Relaxed surfaces of Ti22N29 (C2/m)

Miller indices refer to the conventional cell with roughly a = 16.0 Å, b = 3.0 Å, c = 23.4 Å, beta = 104.2°. A slab's termination, or an adsorbate's site, needn't be the most stable one. Unless it was free, the lattice is the bulk crystal's, which may come from another functional.

A (001) slab with O added as an adsorbate (N58OTi44), relaxed in RPBE with the first 52 atoms held:
103
Lattice="6.0101 0 0 -1.5025 8.0655 0 0 0 36.746" pbc="T T F"
N 0 4.086 6.138
N 3.005 4.086 6.138
Ti 1.503 5.217 6.665
Ti 4.508 5.217 6.665
N 0 6.815 6.823
N 3.005 6.815 6.823
Ti 1.503 8.038 7.372
Ti 4.508 8.038 7.372
N 1.503 1.496 7.573
N 4.508 1.496 7.573
Ti 0 3.001 7.714
Ti 3.005 3.001 7.714
N 1.503 4.285 8.344
N 4.508 4.285 8.344
N 1.503 7.811 9.263
N 4.508 7.811 9.263
Ti 1.503 1.068 9.79
Ti 4.508 1.068 9.79
N 0 2.516 9.988
N 3.005 2.516 9.988
Ti 1.503 3.953 10.314
Ti 4.508 3.953 10.314
N 0 5.36 10.763
N 3.005 5.36 10.763
Ti 1.503 6.836 10.98
Ti 4.508 6.836 10.98
N 1.503 0.071 11.497
N 4.508 0.071 11.497
N 1.503 3.623 12.446
N 4.508 3.623 12.446
Ti 0 4.833 12.938
Ti 3.005 4.833 12.938
N 1.503 6.399 13.121
N 4.508 6.399 13.121
Ti 0 7.78 13.461
Ti 3.005 7.78 13.461
N 0 1.152 13.931
N 3.005 1.152 13.931
Ti 1.503 2.68 14.191
Ti 4.508 2.68 14.191
N 0 3.921 14.696
N 3.005 3.921 14.696
N 0 7.442 15.597
N 3.005 7.442 15.597
Ti 0 0.564 15.932
Ti 3.005 0.564 15.932
N 1.503 2.177 16.329
N 4.508 2.177 16.329
Ti 0 3.77 16.746
Ti 3.005 3.77 16.746
N 1.503 5.144 17.123
N 4.508 5.144 17.123
Ti 0 6.521 17.504
Ti 3.005 6.52 17.504
N 0 0.044 17.919
N 3.005 0.044 17.918
Ti 1.503 1.657 18.314
Ti 4.508 1.657 18.314
N 0 2.846 18.645
N 3.005 2.846 18.646
N 0 6.371 19.557
N 3.005 6.37 19.555
Ti 1.501 7.612 20.062
Ti 4.508 7.614 20.063
N 1.504 1.073 20.311
N 4.507 1.075 20.313
Ti -0.001 2.52 20.778
Ti 3.006 2.511 20.778
N 1.501 3.894 21.126
N 4.509 3.897 21.119
Ti -0.002 5.468 21.318
Ti 3.006 5.466 21.314
N 1.504 6.67 21.81
N 4.506 6.669 21.81
N 0 2.145 22.734
N 3.006 2.15 22.739
Ti 4.505 3.449 23.248
Ti 1.506 3.456 23.246
N 0.002 4.925 23.495
N 3.003 4.921 23.492
Ti 1.501 6.321 23.96
Ti 4.507 6.32 23.968
N 0 7.766 24.264
N 3.005 7.756 24.284
Ti 0.004 1.152 24.438
Ti 3.003 1.147 24.454
N 1.499 2.472 24.963
N 4.512 2.483 24.955
N 1.505 6.011 25.94
N 4.504 6.01 25.938
Ti 0.002 7.257 26.51
Ti 3.001 7.293 26.533
N 3.026 0.779 26.647
N -0.017 0.78 26.655
Ti 1.485 2.262 26.837
Ti 4.524 2.253 26.826
N 0.008 3.516 27.347
N 3.003 3.568 27.416
Ti 1.534 5.058 27.675
Ti 4.469 5.058 27.674
N 3.005 6.219 28.162
N -0.002 6.483 28.197
O -0.001 5.534 29.157

A (001) slab with O added as an adsorbate (N58OTi44), relaxed in RPBE with the first 52 atoms held:
103
Lattice="6.0101 0 0 -1.5025 8.0655 0 0 0 36.746" pbc="T T F"
N 0 4.086 6.138
N 3.005 4.086 6.138
Ti 1.503 5.217 6.665
Ti 4.508 5.217 6.665
N 0 6.815 6.823
N 3.005 6.815 6.823
Ti 1.503 8.038 7.372
Ti 4.508 8.038 7.372
N 1.503 1.496 7.573
N 4.508 1.496 7.573
Ti 0 3.001 7.714
Ti 3.005 3.001 7.714
N 1.503 4.285 8.344
N 4.508 4.285 8.344
N 1.503 7.811 9.263
N 4.508 7.811 9.263
Ti 1.503 1.068 9.79
Ti 4.508 1.068 9.79
N 0 2.516 9.988
N 3.005 2.516 9.988
Ti 1.503 3.953 10.314
Ti 4.508 3.953 10.314
N 0 5.36 10.763
N 3.005 5.36 10.763
Ti 1.503 6.836 10.98
Ti 4.508 6.836 10.98
N 1.503 0.071 11.497
N 4.508 0.071 11.497
N 1.503 3.623 12.446
N 4.508 3.623 12.446
Ti 0 4.833 12.938
Ti 3.005 4.833 12.938
N 1.503 6.399 13.121
N 4.508 6.399 13.121
Ti 0 7.78 13.461
Ti 3.005 7.78 13.461
N 0 1.152 13.931
N 3.005 1.152 13.931
Ti 1.503 2.68 14.191
Ti 4.508 2.68 14.191
N 0 3.921 14.696
N 3.005 3.921 14.696
N 0 7.442 15.597
N 3.005 7.442 15.597
Ti 0 0.564 15.932
Ti 3.005 0.564 15.932
N 1.503 2.177 16.329
N 4.508 2.177 16.329
Ti 0 3.77 16.746
Ti 3.005 3.77 16.746
N 1.503 5.144 17.123
N 4.508 5.144 17.123
Ti 0 6.52 17.504
Ti 3.005 6.52 17.503
N -0.001 0.042 17.92
N 3.005 0.043 17.919
Ti 1.504 1.659 18.315
Ti 4.507 1.658 18.314
N 0 2.846 18.645
N 3.005 2.846 18.644
N 0.001 6.369 19.557
N 3.005 6.369 19.557
Ti 1.501 7.612 20.061
Ti 4.509 7.614 20.059
N 1.502 1.07 20.313
N 4.508 1.073 20.314
Ti -0.001 2.513 20.781
Ti 3.006 2.512 20.786
N 1.503 3.894 21.123
N 4.507 3.899 21.114
Ti -0.002 5.456 21.313
Ti 3.008 5.456 21.308
N 1.504 6.669 21.813
N 4.507 6.665 21.812
N -0.002 2.152 22.738
N 3.006 2.151 22.737
Ti 1.502 3.445 23.256
Ti 4.507 3.431 23.262
N 0.003 4.927 23.49
N 3.003 4.925 23.498
Ti 1.504 6.324 23.924
Ti 4.508 6.324 23.931
N 0 7.776 24.248
N 3.007 7.747 24.26
Ti 0.011 1.135 24.451
Ti 2.994 1.132 24.458
N 1.502 2.472 24.97
N 4.506 2.481 24.965
N 1.477 6.03 25.948
N 4.536 6.026 25.941
Ti 3.004 7.25 26.513
N -0.017 0.76 26.621
N 3.024 0.754 26.616
Ti 0.003 7.31 26.633
Ti 4.512 2.197 26.833
Ti 1.49 2.243 26.853
N 0.004 3.477 27.385
N 2.998 3.471 27.439
Ti 1.551 5.011 27.588
Ti 4.464 4.992 27.572
N 3.011 6.172 28.105
N -0.006 5.983 28.417
O -0.009 7.362 28.56
